Relaxed structures: amorphous Al0.8Zr0.2O1.37N0.15 on 4H-SiC

The learned potential PET-MAD made the insulator by melting and quenching. DFT then relaxed each cell, the stacks only partly.

A periodic stack with two interfaces, and hydrogen caps where the channel is cut (Al36C120H24N8O72Si120Zr9), relaxed in r2SCAN:
389
Lattice="9.2284 5.328 0 -9.2284 5.328 0 0 0 45.3396" pbc="T T T"
Si 1.523 2.643 0.018
Si -3.073 5.348 0.029
Si -1.48 7.946 0.028
Si 4.588 2.688 0.148
Si 0.008 5.286 0.061
C 1.535 9.757 0.546
C -0.001 1.774 0.636
C -4.612 4.431 0.582
C 1.59 4.426 0.573
C 4.626 4.459 0.642
C -3.068 7.12 0.624
C 3.084 7.124 0.574
C 6.146 7.083 0.6
C -1.517 9.735 0.595
C 3.059 1.765 0.66
C -1.554 4.439 0.661
C 0.022 7.079 0.671
Si 0 1.776 2.514
Si 3.065 1.772 2.534
Si -4.616 4.431 2.495
Si -1.545 4.437 2.525
Si 1.555 4.436 2.493
Si 4.614 4.452 2.519
Si -3.068 7.105 2.53
Si 0.005 7.104 2.529
Si 3.079 7.109 2.483
Si 6.147 7.099 2.493
Si -1.532 9.761 2.5
Si 1.537 9.764 2.474
C -1.538 0.888 3.142
C 1.538 0.888 3.142
C -6.152 3.552 3.142
C -3.076 3.552 3.142
C 0 3.552 3.142
C 3.076 3.552 3.142
C 6.152 3.552 3.142
C -4.614 6.216 3.142
C -1.538 6.216 3.142
C 1.538 6.216 3.142
C 4.614 6.216 3.142
C 0 8.88 3.142
Si -1.538 0.888 5.036
Si 1.538 0.888 5.036
Si -6.152 3.552 5.036
Si -3.076 3.552 5.036
Si 0 3.552 5.036
Si 3.076 3.552 5.036
Si 6.152 3.552 5.036
Si -4.614 6.216 5.036
Si -1.538 6.216 5.036
Si 1.538 6.216 5.036
Si 4.614 6.216 5.036
Si 0 8.88 5.036
C -3.076 1.776 5.666
C 0 1.776 5.666
C 3.076 1.776 5.666
C -7.69 4.44 5.666
C -4.614 4.44 5.666
C -1.538 4.44 5.666
C 1.538 4.44 5.666
C 4.614 4.44 5.666
C 7.69 4.44 5.666
C -3.076 7.104 5.666
C 0 7.104 5.666
C 3.076 7.104 5.666
Si -3.076 1.776 7.554
Si 0 1.776 7.554
Si 3.076 1.776 7.554
Si -7.69 4.44 7.554
Si -4.614 4.44 7.554
Si -1.538 4.44 7.554
Si 1.538 4.44 7.554
Si 4.614 4.44 7.554
Si 7.69 4.44 7.554
Si -3.076 7.104 7.554
Si 0 7.104 7.554
Si 3.076 7.104 7.554
C 0 0 8.178
C -4.614 2.664 8.178
C -1.538 2.664 8.178
C 1.538 2.664 8.178
C 4.614 2.664 8.178
C -6.152 5.328 8.178
C -3.076 5.328 8.178
C 0 5.328 8.178
C 3.076 5.328 8.178
C 6.152 5.328 8.178
C -1.538 7.992 8.178
C 1.538 7.992 8.178
Si 0 0 10.071
Si -4.614 2.664 10.071
Si -1.538 2.664 10.071
Si 1.538 2.664 10.071
Si 4.614 2.664 10.071
Si -6.152 5.328 10.071
Si -3.076 5.328 10.071
Si 0 5.328 10.071
Si 3.076 5.328 10.071
Si 6.152 5.328 10.071
Si -1.538 7.992 10.071
Si 1.538 7.992 10.071
C -3.076 1.776 10.702
C 0 1.776 10.702
C 3.076 1.776 10.702
C -7.69 4.44 10.702
C -4.614 4.44 10.702
C -1.538 4.44 10.702
C 1.538 4.44 10.702
C 4.614 4.44 10.702
C 7.69 4.44 10.702
C -3.076 7.104 10.702
C 0 7.104 10.702
C 3.076 7.104 10.702
H -3.076 1.776 11.772
H 0 1.776 11.772
H 3.076 1.776 11.772
H -7.69 4.44 11.772
H -4.614 4.44 11.772
H -1.538 4.44 11.772
H 1.538 4.44 11.772
H 4.614 4.44 11.772
H 7.69 4.44 11.772
H -3.076 7.104 11.772
H 0 7.104 11.772
H 3.076 7.104 11.772
H -3.076 1.776 15.632
H 0 1.776 15.632
H 3.076 1.776 15.632
H -7.69 4.44 15.632
H -4.614 4.44 15.632
H -1.538 4.44 15.632
H 1.538 4.44 15.632
H 4.614 4.44 15.632
H 7.69 4.44 15.632
H -3.076 7.104 15.632
H 0 7.104 15.632
H 3.076 7.104 15.632
C -3.076 1.776 16.702
C 0 1.776 16.702
C 3.076 1.776 16.702
C -7.69 4.44 16.702
C -4.614 4.44 16.702
C -1.538 4.44 16.702
C 1.538 4.44 16.702
C 4.614 4.44 16.702
C 7.69 4.44 16.702
C -3.076 7.104 16.702
C 0 7.104 16.702
C 3.076 7.104 16.702
Si 0 0 17.333
Si -4.614 2.664 17.333
Si -1.538 2.664 17.333
Si 1.538 2.664 17.333
Si 4.614 2.664 17.333
Si -6.152 5.328 17.333
Si -3.076 5.328 17.333
Si 0 5.328 17.333
Si 3.076 5.328 17.333
Si 6.152 5.328 17.333
Si -1.538 7.992 17.333
Si 1.538 7.992 17.333
C 0 0 19.227
C -4.614 2.664 19.227
C -1.538 2.664 19.227
C 1.538 2.664 19.227
C 4.614 2.664 19.227
C -6.152 5.328 19.227
C -3.076 5.328 19.227
C 0 5.328 19.227
C 3.076 5.328 19.227
C 6.152 5.328 19.227
C -1.538 7.992 19.227
C 1.538 7.992 19.227
Si -3.076 1.776 19.85
Si 0 1.776 19.85
Si 3.076 1.776 19.85
Si -7.69 4.44 19.85
Si -4.614 4.44 19.85
Si -1.538 4.44 19.85
Si 1.538 4.44 19.85
Si 4.614 4.44 19.85
Si 7.69 4.44 19.85
Si -3.076 7.104 19.85
Si 0 7.104 19.85
Si 3.076 7.104 19.85
C -3.076 1.776 21.738
C 0 1.776 21.738
C 3.076 1.776 21.738
C -7.69 4.44 21.738
C -4.614 4.44 21.738
C -1.538 4.44 21.738
C 1.538 4.44 21.738
C 4.614 4.44 21.738
C 7.69 4.44 21.738
C -3.076 7.104 21.738
C 0 7.104 21.738
C 3.076 7.104 21.738
Si -1.538 0.888 22.369
Si 1.538 0.888 22.369
Si -6.152 3.552 22.369
Si -3.076 3.552 22.369
Si 0 3.552 22.369
Si 3.076 3.552 22.369
Si 6.152 3.552 22.369
Si -4.614 6.216 22.369
Si -1.538 6.216 22.369
Si 1.538 6.216 22.369
Si 4.614 6.216 22.369
Si 0 8.88 22.369
C -1.538 0.888 24.262
C 1.538 0.888 24.262
C -6.152 3.552 24.262
C -3.076 3.552 24.262
C 0 3.552 24.262
C 3.076 3.552 24.262
C 6.152 3.552 24.262
C -4.614 6.216 24.262
C -1.538 6.216 24.262
C 1.538 6.216 24.262
C 4.614 6.216 24.262
C 0 8.88 24.262
Si -0.001 1.771 24.888
Si 3.081 1.78 24.867
Si -7.69 4.444 24.904
Si -4.614 4.45 24.901
Si -1.54 4.429 24.907
Si 1.535 4.442 24.872
Si 4.615 4.442 24.879
Si 7.692 4.443 24.927
Si -3.077 7.107 24.91
Si -0.006 7.095 24.916
Si 3.081 7.102 24.879
Si 6.147 7.095 24.887
C 3.082 1.802 26.74
C 1.529 4.446 26.742
C 4.605 4.444 26.737
C 0.01 1.77 26.788
C -1.544 4.4 26.818
C -7.683 4.452 26.828
C -4.618 4.479 26.811
C -3.081 7.115 26.821
C 3.083 7.11 26.751
C 6.132 7.082 26.753
C 7.701 4.452 26.859
C -0.017 7.079 26.851
Si 1.548 2.683 27.324
Si -1.563 2.589 27.396
Si -4.612 2.688 27.375
Si 4.602 2.706 27.383
Si 0.005 5.268 27.432
Si 3.067 5.333 27.37
Si -6.142 5.396 27.4
Si 1.558 7.965 27.368
Si 0.015 0.021 27.477
Si -3.057 5.331 27.451
Si 6.106 5.305 27.469
Si -1.553 8.001 27.482
O -1.64 2.252 29.026
O 1.643 2.702 28.981
O -4.508 2.751 28.986
O 4.444 2.824 29.043
O 3.007 5.279 28.973
O 1.628 7.991 29.006
O 0.025 5.053 29.1
O -2.9 5.37 29.082
O -6.226 5.662 29.073
O -1.615 7.986 29.136
O 0.149 0.096 29.179
N 5.947 5.26 29.186
Al 5.796 7.033 29.826
Al 3.123 2.02 29.918
Al 4.264 4.696 30.07
Zr 1.756 9.517 30.146
Al 0.962 3.891 30.243
Al -0.829 1.264 30.394
Zr -1.61 5.806 30.523
Al -2.272 9.03 30.483
O 2.752 3.69 30.96
O 4.407 6.357 31.087
O 0.37 2.328 31.166
O -2.385 2.098 31.3
O 7.712 5.141 31.29
O -5.768 3.89 31.433
O 5.353 3.979 31.41
O -5.565 6.712 31.506
O -0.125 4.682 31.569
O -1.851 7.504 31.55
O 0.717 8.823 31.556
N -2.984 5.101 32.17
Al 3.749 7.634 32.152
Al -4.907 5.235 32.271
Zr 6.046 5.66 32.536
Al -2.612 3.343 32.616
Al 0.391 3.303 32.812
Zr 3.392 3.018 32.898
O -4.019 2.382 33.128
O 2.325 7.194 33.145
Al 0.887 8.312 33.181
O 1.61 2.004 33.462
O 1.774 4.368 33.451
Zr -2.365 6.776 33.518
O -1.2 2.973 33.686
O 4.27 4.969 33.692
O -5.461 5.337 33.908
O -4.035 7.833 33.903
O 6.857 4.544 33.981
O -0.564 7.792 34.069
Al 2.651 5.721 34.151
O 0.996 9.745 34.181
Al -7.9 6.073 34.611
Al 5.372 4.001 35.009
O -1.97 5.694 35.058
O -0.336 0.906 35.379
Al -1.522 2.269 35.383
Zr -0.757 9.449 35.4
O 6.142 6.879 35.525
Al -5.464 4.989 35.632
N 2.712 6.097 35.926
O 4.022 3.617 36.044
O -6.94 5.972 36.084
N -5.526 3.313 36.253
Al 4.625 7.095 36.323
O 6.636 4.12 36.391
O -4.165 5.859 36.459
O -1.418 3.574 36.629
Al -2.485 5.074 36.594
Al 2.17 7.755 36.644
Al 2.671 4.421 36.786
O 0.522 8.55 36.814
O 1.331 3.244 36.938
Al 1.839 1.602 37.484
O 4.925 6.222 37.95
Al -4.121 6.862 37.945
Al 5.998 4.703 37.983
Al -0.217 3.309 38.091
O -2.62 5.759 38.248
O 0.334 1.577 38.431
O 2.152 7.375 38.423
O 2.959 4.615 38.524
O -5.906 6.925 38.476
Al 0.641 8.325 38.711
N -3.752 8.458 38.844
O 7.426 4.91 39.035
Al 3.421 6.264 39.047
O 0.298 4.797 39.083
O -1.658 3.222 39.209
O -0.807 7.531 39.254
O 0.893 9.793 39.536
Al -0.279 0.382 39.635
Al -2.17 8.481 39.832
Zr 3.484 3.097 39.909
Zr -1.496 5.333 39.938
Al 1.434 5.127 40.583
Al -2.2 2.395 40.657
N 3.126 5.966 40.815
O 1.803 3.42 40.864
O -2.64 6.762 40.858
N -0.852 1.201 41.243
O -2.595 4 41.335
O 0.1 6.038 41.348
O 5.761 6.655 41.47
O -5.153 7.329 41.545
O -2.432 9.178 41.492
Al 7.022 5.493 42.172
Al 4.114 6.453 42.315
Zr -3.157 7.517 42.531
Al -0.141 1.796 42.888
Al 3.098 1.795 42.997
Al -2.955 3.703 43.011
Al 0.149 6.769 42.957
O 1.51 2.426 43.621
O -4.473 2.708 43.562
N -1.54 2.714 43.634
O 3.371 5.531 43.639
O 1.37 7.807 43.649
O -0.157 0.184 43.667
O 6.191 5.157 43.686
O -3.105 5.386 43.687
O -6.12 5.527 43.672
O -1.393 7.684 43.671
O 4.465 2.64 43.836
O 0.017 5.29 43.806
Si 3.138 5.368 45.24
Si -1.54 2.663 45.329
Si -6.151 5.326 45.287
Si 6.175 5.297 45.307
Si 9.215 5.333 45.286
Si 1.526 7.965 45.269
Si 4.624 7.98 45.268

A periodic stack with two interfaces, and hydrogen caps where the channel is cut (Al36C120H24N8O72Si120Zr9), relaxed in r2SCAN:
389
Lattice="9.2284 5.328 0 -9.2284 5.328 0 0 0 44.7448" pbc="T T T"
Si -6.142 5.303 0.036
Si -3.084 5.331 0.019
Si -4.593 7.933 0.033
Si -1.523 8.01 0.013
Si 1.522 8.014 0.046
Si -1.545 2.671 0.067
Si 3.083 5.293 0.065
C 0.013 1.805 0.601
C -4.602 4.412 0.63
C 1.535 4.444 0.633
C 4.642 4.409 0.614
C -7.717 4.472 0.615
C -1.524 4.463 0.584
C 7.665 4.462 0.625
C -6.143 7.081 0.649
C -3.052 7.093 0.627
C 0.005 7.109 0.624
C 3.056 7.093 0.638
C 6.136 7.106 0.615
Si 0.007 1.78 2.507
Si -7.699 4.449 2.513
Si -4.608 4.431 2.516
Si -1.532 4.449 2.5
Si 1.533 4.443 2.507
Si 4.626 4.431 2.511
Si 7.682 4.445 2.509
Si -6.153 7.099 2.52
Si -3.071 7.101 2.52
Si 0.004 7.099 2.506
Si 3.07 7.101 2.52
Si 6.146 7.102 2.51
C -1.538 0.888 3.142
C 1.538 0.888 3.142
C -6.152 3.552 3.142
C -3.076 3.552 3.142
C 0 3.552 3.142
C 3.076 3.552 3.142
C 6.152 3.552 3.142
C -4.614 6.216 3.142
C -1.538 6.216 3.142
C 1.538 6.216 3.142
C 4.614 6.216 3.142
C 0 8.88 3.142
Si -1.538 0.888 5.036
Si 1.538 0.888 5.036
Si -6.152 3.552 5.036
Si -3.076 3.552 5.036
Si 0 3.552 5.036
Si 3.076 3.552 5.036
Si 6.152 3.552 5.036
Si -4.614 6.216 5.036
Si -1.538 6.216 5.036
Si 1.538 6.216 5.036
Si 4.614 6.216 5.036
Si 0 8.88 5.036
C -3.076 1.776 5.666
C 0 1.776 5.666
C 3.076 1.776 5.666
C -7.69 4.44 5.666
C -4.614 4.44 5.666
C -1.538 4.44 5.666
C 1.538 4.44 5.666
C 4.614 4.44 5.666
C 7.69 4.44 5.666
C -3.076 7.104 5.666
C 0 7.104 5.666
C 3.076 7.104 5.666
Si -3.076 1.776 7.554
Si 0 1.776 7.554
Si 3.076 1.776 7.554
Si -7.69 4.44 7.554
Si -4.614 4.44 7.554
Si -1.538 4.44 7.554
Si 1.538 4.44 7.554
Si 4.614 4.44 7.554
Si 7.69 4.44 7.554
Si -3.076 7.104 7.554
Si 0 7.104 7.554
Si 3.076 7.104 7.554
C 0 0 8.178
C -4.614 2.664 8.178
C -1.538 2.664 8.178
C 1.538 2.664 8.178
C 4.614 2.664 8.178
C -6.152 5.328 8.178
C -3.076 5.328 8.178
C 0 5.328 8.178
C 3.076 5.328 8.178
C 6.152 5.328 8.178
C -1.538 7.992 8.178
C 1.538 7.992 8.178
Si 0 0 10.071
Si -4.614 2.664 10.071
Si -1.538 2.664 10.071
Si 1.538 2.664 10.071
Si 4.614 2.664 10.071
Si -6.152 5.328 10.071
Si -3.076 5.328 10.071
Si 0 5.328 10.071
Si 3.076 5.328 10.071
Si 6.152 5.328 10.071
Si -1.538 7.992 10.071
Si 1.538 7.992 10.071
C -3.076 1.776 10.702
C 0 1.776 10.702
C 3.076 1.776 10.702
C -7.69 4.44 10.702
C -4.614 4.44 10.702
C -1.538 4.44 10.702
C 1.538 4.44 10.702
C 4.614 4.44 10.702
C 7.69 4.44 10.702
C -3.076 7.104 10.702
C 0 7.104 10.702
C 3.076 7.104 10.702
H -3.076 1.776 11.772
H 0 1.776 11.772
H 3.076 1.776 11.772
H -7.69 4.44 11.772
H -4.614 4.44 11.772
H -1.538 4.44 11.772
H 1.538 4.44 11.772
H 4.614 4.44 11.772
H 7.69 4.44 11.772
H -3.076 7.104 11.772
H 0 7.104 11.772
H 3.076 7.104 11.772
H -3.076 1.776 15.632
H 0 1.776 15.632
H 3.076 1.776 15.632
H -7.69 4.44 15.632
H -4.614 4.44 15.632
H -1.538 4.44 15.632
H 1.538 4.44 15.632
H 4.614 4.44 15.632
H 7.69 4.44 15.632
H -3.076 7.104 15.632
H 0 7.104 15.632
H 3.076 7.104 15.632
C -3.076 1.776 16.702
C 0 1.776 16.702
C 3.076 1.776 16.702
C -7.69 4.44 16.702
C -4.614 4.44 16.702
C -1.538 4.44 16.702
C 1.538 4.44 16.702
C 4.614 4.44 16.702
C 7.69 4.44 16.702
C -3.076 7.104 16.702
C 0 7.104 16.702
C 3.076 7.104 16.702
Si 0 0 17.333
Si -4.614 2.664 17.333
Si -1.538 2.664 17.333
Si 1.538 2.664 17.333
Si 4.614 2.664 17.333
Si -6.152 5.328 17.333
Si -3.076 5.328 17.333
Si 0 5.328 17.333
Si 3.076 5.328 17.333
Si 6.152 5.328 17.333
Si -1.538 7.992 17.333
Si 1.538 7.992 17.333
C 0 0 19.227
C -4.614 2.664 19.227
C -1.538 2.664 19.227
C 1.538 2.664 19.227
C 4.614 2.664 19.227
C -6.152 5.328 19.227
C -3.076 5.328 19.227
C 0 5.328 19.227
C 3.076 5.328 19.227
C 6.152 5.328 19.227
C -1.538 7.992 19.227
C 1.538 7.992 19.227
Si -3.076 1.776 19.85
Si 0 1.776 19.85
Si 3.076 1.776 19.85
Si -7.69 4.44 19.85
Si -4.614 4.44 19.85
Si -1.538 4.44 19.85
Si 1.538 4.44 19.85
Si 4.614 4.44 19.85
Si 7.69 4.44 19.85
Si -3.076 7.104 19.85
Si 0 7.104 19.85
Si 3.076 7.104 19.85
C -3.076 1.776 21.738
C 0 1.776 21.738
C 3.076 1.776 21.738
C -7.69 4.44 21.738
C -4.614 4.44 21.738
C -1.538 4.44 21.738
C 1.538 4.44 21.738
C 4.614 4.44 21.738
C 7.69 4.44 21.738
C -3.076 7.104 21.738
C 0 7.104 21.738
C 3.076 7.104 21.738
Si -1.538 0.888 22.369
Si 1.538 0.888 22.369
Si -6.152 3.552 22.369
Si -3.076 3.552 22.369
Si 0 3.552 22.369
Si 3.076 3.552 22.369
Si 6.152 3.552 22.369
Si -4.614 6.216 22.369
Si -1.538 6.216 22.369
Si 1.538 6.216 22.369
Si 4.614 6.216 22.369
Si 0 8.88 22.369
C -1.538 0.888 24.262
C 1.538 0.888 24.262
C -6.152 3.552 24.262
C -3.076 3.552 24.262
C 0 3.552 24.262
C 3.076 3.552 24.262
C 6.152 3.552 24.262
C -4.614 6.216 24.262
C -1.538 6.216 24.262
C 1.538 6.216 24.262
C 4.614 6.216 24.262
C 0 8.88 24.262
Si -3.071 1.774 24.904
Si -0.001 1.774 24.898
Si -7.693 4.443 24.879
Si -4.616 4.438 24.861
Si -1.538 4.435 24.911
Si 1.526 4.438 24.901
Si 4.62 4.436 24.872
Si -6.153 7.099 24.889
Si -3.073 7.114 24.897
Si -0.006 7.109 24.911
Si 3.078 7.101 24.876
Si -1.538 9.756 24.902
C -4.621 4.433 26.718
C 4.619 4.431 26.74
C -0.005 1.767 26.785
C -7.693 4.445 26.768
C -1.549 4.439 26.823
C 1.511 4.44 26.798
C -6.156 7.089 26.783
C -3.082 7.124 26.799
C -0.007 7.12 26.823
C 3.085 7.095 26.764
C 6.159 7.095 26.804
C -1.546 9.739 26.791
Si -3.112 5.335 27.341
Si 3.085 5.307 27.309
Si -4.599 2.67 27.38
Si 1.532 2.652 27.434
Si 4.584 2.678 27.38
Si -6.137 5.305 27.362
Si 6.148 5.311 27.418
Si 9.202 5.313 27.395
Si 1.561 7.992 27.357
Si -1.532 2.653 27.454
Si -0.024 5.349 27.475
Si -1.556 7.979 27.526
O 3.186 5.217 28.943
O -4.643 2.81 28.997
O 6.233 5.198 29.026
O -3.371 5.456 28.956
O 1.691 8.103 29.02
O -1.39 2.584 29.096
N 1.592 2.618 29.148
O 4.476 2.721 29.06
O -6.144 5.103 29.05
O -0.116 5.513 29.088
N -0.021 10.546 29.151
N -1.689 7.955 29.358
Al 1.556 9.747 29.762
Al 7.565 4.536 29.925
Al 2.955 3.609 29.999
Al -4.631 4.395 29.968
Al -3.528 7.131 30.028
Zr 0.091 1.844 30.188
Al -0.533 6.721 30.266
Zr 2.89 6.666 30.438
O 1.948 4.833 30.991
O -4.115 5.716 31.114
O 0.953 7.19 31.216
O -5.306 3.281 31.27
O -7.785 4.902 31.395
O 7.503 5.635 31.433
O 4.35 5.83 31.35
O 3.264 2.851 31.598
O -3.348 8.001 31.597
O -1.295 6.274 31.946
Al 5.848 5.86 32.126
O 0.395 2.524 32.16
Al 1.855 3.793 32.438
Al -3.114 6.325 32.478
Al -4.502 3.433 32.832
Al 0.288 6.587 32.761
O -3.159 2.095 32.938
Al 4.588 3.195 32.856
Al 1.489 9.561 32.958
O -3.29 4.679 33.309
Zr -0.989 1.571 33.449
O 5.661 4.649 33.403
O 1.046 5.2 33.499
O 0.556 8.098 33.62
O -6.128 3.752 33.727
O 3.118 3.861 33.78
O 0.176 10.543 33.855
O -3.812 7.201 33.952
O -0.957 3.168 34.486
Al -2.238 4.328 34.642
Al 2.376 5.136 34.739
Al -0.162 9.085 34.921
Al 6.276 4.585 35.031
O -1.781 8.571 35.227
O 7.175 6.078 35.344
Al 2.675 8.448 35.394
O -1.713 5.78 35.518
N 2.837 6.686 35.561
Al -3.104 7.274 35.618
O -3.201 3.587 35.912
O 1.133 9.193 36.041
O 5.189 3.718 36.102
O 1.59 1.329 36.277
O 1.898 4.382 36.302
O -5.81 4.266 36.521
Al 1.333 2.853 36.924
Al -0.737 5.18 36.934
Zr -2.257 2.053 36.965
O -3.826 6.291 37.04
O -0.42 3.38 37.11
Al -4.21 4.44 37.111
Al -7.275 5.191 37.136
Al 2.093 6.088 37.151
Al 4.684 4.538 37.575
N 0.351 6.452 37.643
O 5.864 5.861 37.799
N 3.388 5.697 38.423
O -1.607 8.796 38.38
N -3.798 3.22 38.478
O -8.461 5.099 38.539
O 4.257 3.224 38.644
O -1.581 4.973 38.56
O -6.05 5.85 38.573
Al -4.589 6.859 38.638
O -1.229 1.511 38.651
O 1.65 2.913 38.726
Al 8.259 5.027 38.867
Al 4.806 6.852 39.006
Zr -1.042 7.012 39.012
Zr -0.273 3.414 39.432
Al 2.822 4.254 39.499
O -3.375 6.247 39.803
Al -3.381 4.401 39.893
Zr -7.43 6.088 40.114
O 1.131 4.741 40.301
O 8.021 4.862 40.654
O 5.501 6.581 40.685
O -0.023 7.269 40.733
O 0.086 1.884 40.795
O -1.91 3.806 40.843
O 3.741 4.382 41.02
O -7.492 4.364 41.116
O -4.745 4.383 41.09
O -5.884 7.004 41.109
O 2.755 6.975 41.298
Al 1.142 6.057 41.533
Zr -1.829 1.234 41.647
Al 4.205 6.012 41.931
Zr -0.103 8.982 41.945
Al 3.106 8.736 42.001
Al -4.719 5.931 42.091
Al 3.251 3.186 42.227
Al -1.544 4.463 42.467
N -0.006 5.352 42.903
O 6.06 5.564 43.02
O 1.8 2.735 43.113
O -1.609 2.761 43.145
O -3.073 5.327 43.056
O 8.939 5.433 43.088
O -4.618 7.698 43.123
O 4.376 7.808 43.076
O -1.434 8.133 43.139
O 1.5 8.186 43.142
O -5.962 5.125 43.155
O 3.206 5.125 43.192
Si 0.048 5.357 44.624
Si -0.052 0.044 44.738
Si 1.582 2.684 44.709
Si 6.138 5.347 44.689
Si 4.578 7.958 44.712
